Relaxed structures: F-43m InSb(111)A on Pnma SnSe(100)

4 cells of InSb(111)A on 4 of SnSe(100), with [1-10] along [001]; the film is strained by +2.9% and −0.2% in the plane and −0.8% along its normal. The learned potential PET-MAD placed the film on the substrate, for up to three pairs of terminations. DFT then relaxed up to 6 Å on each side of the interface, with the rest of the substrate held and the rest of the film rigid, and the same atoms of each slab alone.

The interface (24 In, 24 Sb, 32 Se and 32 Sn atoms), relaxed in r2SCAN+rVV10:
112
Lattice="0 9.2161 0 -8.2244 -4.6081 0 0 0 60.48" pbc="T T F"
Sn -5.156 -0.482 7.799
Sn -1.044 -0.482 7.799
Sn -5.156 4.126 7.799
Sn -1.044 4.126 7.799
Se -7.212 -2.338 8.104
Se -7.212 2.27 8.104
Se -3.1 2.27 8.104
Se -3.1 6.878 8.104
Se -5.158 -0.033 10.501
Se -1.046 -0.033 10.501
Se -5.158 4.575 10.501
Se -1.046 4.575 10.501
Sn -7.215 -2.798 10.803
Sn -7.215 1.81 10.803
Sn -3.103 1.81 10.803
Sn -3.103 6.418 10.803
Sn -5.14 -1.739 13.563
Sn -5.14 2.869 13.563
Sn -1.028 2.869 13.563
Sn -1.028 7.477 13.563
Se -7.196 0.089 13.898
Se -3.084 0.089 13.898
Se -7.196 4.697 13.898
Se -3.084 4.697 13.898
Se -5.14 -2.216 16.287
Se -5.14 2.393 16.287
Se -1.028 2.393 16.287
Se -1.028 7.001 16.287
Sn -7.196 0.565 16.623
Sn -3.084 0.565 16.623
Sn -7.196 5.173 16.623
Sn -3.084 5.173 16.623
Sn -5.14 -0.565 19.306
Sn -1.028 -0.565 19.306
Sn -5.14 4.043 19.306
Sn -1.028 4.043 19.306
Se -7.196 -2.393 19.641
Se -7.196 2.215 19.641
Se -3.084 2.216 19.641
Se -3.084 6.824 19.641
Se -5.14 -0.089 22.03
Se -1.028 -0.089 22.03
Se -5.14 4.52 22.03
Se -1.028 4.519 22.03
Sn -7.196 -2.869 22.366
Sn -7.196 1.739 22.366
Sn -3.084 1.739 22.366
Sn -3.084 6.347 22.366
Sn -5.16 -1.679 25.089
Sn -5.123 2.88 25.129
Sn -1.001 2.897 25.065
Sn -1.023 7.43 25.133
Se -3.082 0.094 25.274
Se -3.083 4.713 25.261
Se -7.184 4.692 25.448
Se -7.185 0.128 25.467
Se -1.051 2.438 27.794
Se -5.109 -2.223 27.934
Se -1.06 7.026 27.851
Sn -3.057 0.499 28.011
Se -5.116 2.419 27.952
Sn -3.025 5.059 28.03
Sn -7.221 -4.005 28.116
Sn -7.24 0.559 28.273
In -4.775 -2.211 30.939
In -4.75 2.658 30.934
In -0.23 0.139 31.128
Sb -7.541 -1.775 31.314
Sb -3.189 0.202 31.3
Sb -7.51 2.085 31.331
Sb -2.975 4.839 31.257
In -7.342 -2.138 34.135
In -3.248 4.795 34.125
In -3.209 0.188 34.184
In -7.332 2.429 34.17
Sb -5.922 0.143 35.09
Sb -1.827 2.506 35.077
Sb -5.956 4.767 35.061
Sb -1.827 7.081 35.076
In -5.921 0.18 37.907
In -1.809 2.485 37.907
In -5.921 4.788 37.907
In -1.809 7.093 37.907
Sb -4.528 -2.124 38.817
Sb -0.416 0.18 38.817
Sb -4.528 2.484 38.817
Sb -0.416 4.788 38.817
In -4.551 -2.124 41.647
In -0.439 0.18 41.647
In -4.551 2.485 41.647
In -0.439 4.789 41.647
Sb -7.27 -2.124 42.557
Sb -3.158 0.18 42.557
Sb -7.27 2.484 42.557
Sb -3.158 4.788 42.557
In -7.292 -2.124 45.387
In -3.18 0.18 45.387
In -7.292 2.485 45.387
In -3.18 4.788 45.387
Sb -5.899 0.18 46.297
Sb -1.787 2.484 46.297
Sb -5.899 4.789 46.297
Sb -1.787 7.093 46.297
In -5.752 0.175 49.149
In -1.836 2.375 49.153
In -5.89 4.782 49.167
In -1.835 7.184 49.152
Sb -0.364 4.781 49.772
Sb -4.492 -2.151 50.164
Sb -0.36 0.17 50.157
Sb -4.492 2.499 50.166
In -0.39 4.818 52.707

The strained slab of F-43m InSb(111)A alone (24 In and 24 Sb atoms), relaxed in r2SCAN+rVV10:
48
Lattice="0 9.2161 0 -8.2244 -4.6081 0 0 0 34.56" pbc="T T F"
In -4.747 -2.296 6.556
Sb -7.508 -1.802 6.564
Sb -3.225 0.179 6.609
In -0.283 0.155 6.553
Sb -7.546 2.098 6.561
In -4.771 2.64 6.556
Sb -2.952 4.783 6.552
In -7.351 -2.127 9.418
In -7.355 2.447 9.413
In -3.232 4.772 9.414
In -3.229 0.165 9.482
Sb -5.948 0.162 10.384
Sb -1.833 2.479 10.379
Sb -5.957 4.768 10.356
Sb -1.836 7.067 10.38
In -5.937 0.165 13.201
In -1.825 2.469 13.201
In -5.937 4.773 13.201
In -1.825 7.077 13.201
Sb -4.544 -2.139 14.111
Sb -0.432 0.165 14.111
Sb -4.544 2.469 14.111
Sb -0.432 4.773 14.111
In -4.566 -2.139 16.941
In -0.454 0.165 16.941
In -4.566 2.469 16.941
In -0.454 4.773 16.941
Sb -7.285 -2.139 17.851
Sb -3.173 0.165 17.851
Sb -7.285 2.469 17.851
Sb -3.173 4.773 17.851
In -7.308 -2.139 20.681
In -3.195 0.165 20.681
In -7.308 2.469 20.681
In -3.195 4.773 20.681
Sb -5.915 0.165 21.591
Sb -1.802 2.469 21.591
Sb -5.915 4.773 21.591
Sb -1.802 7.077 21.591
In -5.767 0.16 24.444
In -1.851 2.36 24.447
In -1.85 7.169 24.447
In -5.906 4.766 24.461
Sb -0.38 4.765 25.066
Sb -4.507 -2.166 25.458
Sb -0.375 0.155 25.451
Sb -4.508 2.483 25.46
In -0.406 4.803 28.001

The interface (24 In, 24 Sb, 32 Se and 32 Sn atoms), relaxed in r2SCAN+rVV10:
112
Lattice="0 9.2161 0 -8.2244 -4.6081 0 0 0 57.6" pbc="T T F"
Sn -5.156 -0.482 6.869
Sn -1.044 -0.482 6.869
Sn -5.156 4.126 6.869
Sn -1.044 4.126 6.869
Se -7.212 -2.338 7.174
Se -7.212 2.27 7.174
Se -3.1 2.27 7.174
Se -3.1 6.878 7.174
Se -5.158 -0.033 9.571
Se -1.046 -0.033 9.571
Se -5.158 4.575 9.571
Se -1.046 4.575 9.571
Sn -7.215 -2.798 9.873
Sn -7.215 1.81 9.873
Sn -3.103 1.81 9.873
Sn -3.103 6.418 9.873
Sn -5.14 -1.739 12.633
Sn -5.14 2.869 12.633
Sn -1.028 2.869 12.633
Sn -1.028 7.477 12.633
Se -7.196 0.089 12.968
Se -3.084 0.089 12.968
Se -7.196 4.697 12.968
Se -3.084 4.697 12.968
Se -5.14 -2.216 15.358
Se -5.14 2.393 15.358
Se -1.028 2.393 15.358
Se -1.028 7.001 15.358
Sn -7.196 0.565 15.693
Sn -3.084 0.565 15.693
Sn -7.196 5.173 15.693
Sn -3.084 5.173 15.693
Sn -5.14 -0.565 18.376
Sn -1.028 -0.565 18.376
Sn -5.14 4.043 18.376
Sn -1.028 4.043 18.376
Se -7.196 -2.393 18.711
Se -7.196 2.215 18.711
Se -3.084 2.216 18.711
Se -3.084 6.824 18.711
Se -5.14 -0.089 21.101
Se -1.028 -0.089 21.101
Se -5.14 4.52 21.101
Se -1.028 4.519 21.101
Sn -7.196 -2.869 21.436
Sn -7.196 1.739 21.436
Sn -3.084 1.739 21.436
Sn -3.084 6.347 21.436
Sn -5.174 2.781 24.14
Sn -1.011 7.519 24.069
Sn -5.159 -1.755 24.219
Sn -0.952 2.709 24.222
Se -3.05 4.598 24.308
Se -7.168 4.681 24.256
Se -7.21 0.046 24.569
Se -3.097 0.086 24.56
Se -0.999 7.076 26.829
Se -0.963 2.265 26.917
Se -5.145 2.461 26.895
Sn -3.103 5.269 26.858
Se -5.153 -2.28 26.955
Sn -7.185 4.908 27.119
Sn -7.211 0.603 27.262
Sn -3.096 0.564 27.261
Sb -2.2 4.349 29.414
In -7.472 4.387 30.231
In -3.192 6.54 31.03
In -3.175 2.235 31.178
In -7.1 -0.241 31.662
Sb -1.811 -0.235 31.737
Sb -5.946 -2.795 31.841
Sb -5.955 2.328 31.83
Sb -1.604 4.426 32.399
In -1.836 -0.272 34.635
In -5.908 -2.553 34.706
In -5.914 2.021 34.702
In -1.82 4.333 35.161
Sb -4.525 -0.267 35.7
Sb -0.413 2.037 35.7
Sb -4.525 4.341 35.7
Sb -0.413 6.645 35.7
In -4.547 -0.267 38.531
In -0.435 2.037 38.531
In -4.547 4.341 38.531
In -0.435 6.645 38.531
Sb -7.266 -0.267 39.44
Sb -3.154 2.037 39.44
Sb -7.266 4.341 39.44
Sb -3.154 6.645 39.44
In -7.289 -0.267 42.27
In -3.176 2.037 42.27
In -7.289 4.341 42.27
In -3.176 6.645 42.27
Sb -5.896 -2.571 43.18
Sb -1.783 -0.267 43.18
Sb -5.896 2.037 43.18
Sb -1.783 4.341 43.18
In -5.918 -2.571 46.01
In -1.806 -0.267 46.01
In -5.918 2.037 46.01
In -1.806 4.341 46.01
Sb -4.509 -0.285 46.931
Sb -0.406 2.036 46.868
Sb -4.508 4.358 46.931
Sb -0.425 6.643 46.934
In -4.818 0.254 49.69
In -7.956 2.027 49.675
In -0.397 2.036 49.688
In -4.82 3.801 49.686
Sb -3.033 2.03 50.942
Sb -7.259 4.414 50.943
Sb -7.257 -0.355 50.957

The strained slab of F-43m InSb(111)A alone (24 In and 24 Sb atoms), relaxed in r2SCAN+rVV10:
48
Lattice="0 9.2161 0 -8.2244 -4.6081 0 0 0 35.84" pbc="T T F"
Sb -1.823 4.338 6.793
In -7.783 -0.281 8.784
In -2.95 2.42 8.783
In -2.973 6.263 8.781
In -7.296 4.328 9.459
Sb -5.859 -2.455 9.594
Sb -1.907 -0.27 9.609
Sb -5.854 1.907 9.593
Sb -1.813 4.344 10.508
In -5.865 -2.519 12.54
In -1.812 -0.254 12.549
In -5.869 2.017 12.535
In -1.785 4.359 13.19
Sb -4.491 -0.248 13.602
Sb -0.379 2.056 13.602
Sb -4.491 4.36 13.602
Sb -0.379 6.664 13.602
In -4.513 -0.248 16.433
In -0.401 2.056 16.433
In -4.513 4.36 16.433
In -0.401 6.664 16.433
Sb -7.232 -0.248 17.342
Sb -3.12 2.056 17.342
Sb -7.232 4.36 17.342
Sb -3.12 6.664 17.342
In -7.255 -0.248 20.172
In -3.142 2.056 20.172
In -7.255 4.36 20.172
In -3.142 6.664 20.172
Sb -5.862 -2.552 21.082
Sb -1.749 -0.248 21.082
Sb -5.862 2.056 21.082
Sb -1.749 4.36 21.082
In -5.884 -2.552 23.912
In -1.772 -0.248 23.912
In -5.884 2.056 23.912
In -1.772 4.36 23.912
Sb -4.475 -0.266 24.833
Sb -0.372 2.054 24.77
Sb -4.474 4.376 24.833
Sb -0.391 6.662 24.835
In -4.784 0.272 27.592
In -7.922 2.046 27.577
In -0.363 2.054 27.59
In -4.786 3.819 27.588
Sb -2.999 2.048 28.844
Sb -7.225 4.433 28.845
Sb -7.223 -0.336 28.859
